Relaxed structures: FeSn2 with Ag on 4 of 8 Fe sites and Pb on 8 of 16 Sn sites

The cell and atoms relaxed within their starting symmetry. The learned potential PET-MAD chose the sites of any additives.

The crystal (Ag2Fe2Pb4Sn4), relaxed in r2SCAN:
{"group": "Pma2", "cell": {"a": 5.572, "b": 7.09, "c": 7.057}, "sites": [["Ag", "2a", 0, 0, 0.0114], ["Fe", "2b", 0, 0.5, 0.5039], ["Pb", "2c", 0.25, 0.6437, 0.1688], ["Pb", "2c", 0.25, 0.8345, 0.6417], ["Sn", "2c", 0.25, 0.1885, 0.3582], ["Sn", "2c", 0.25, 0.3612, 0.816]]}
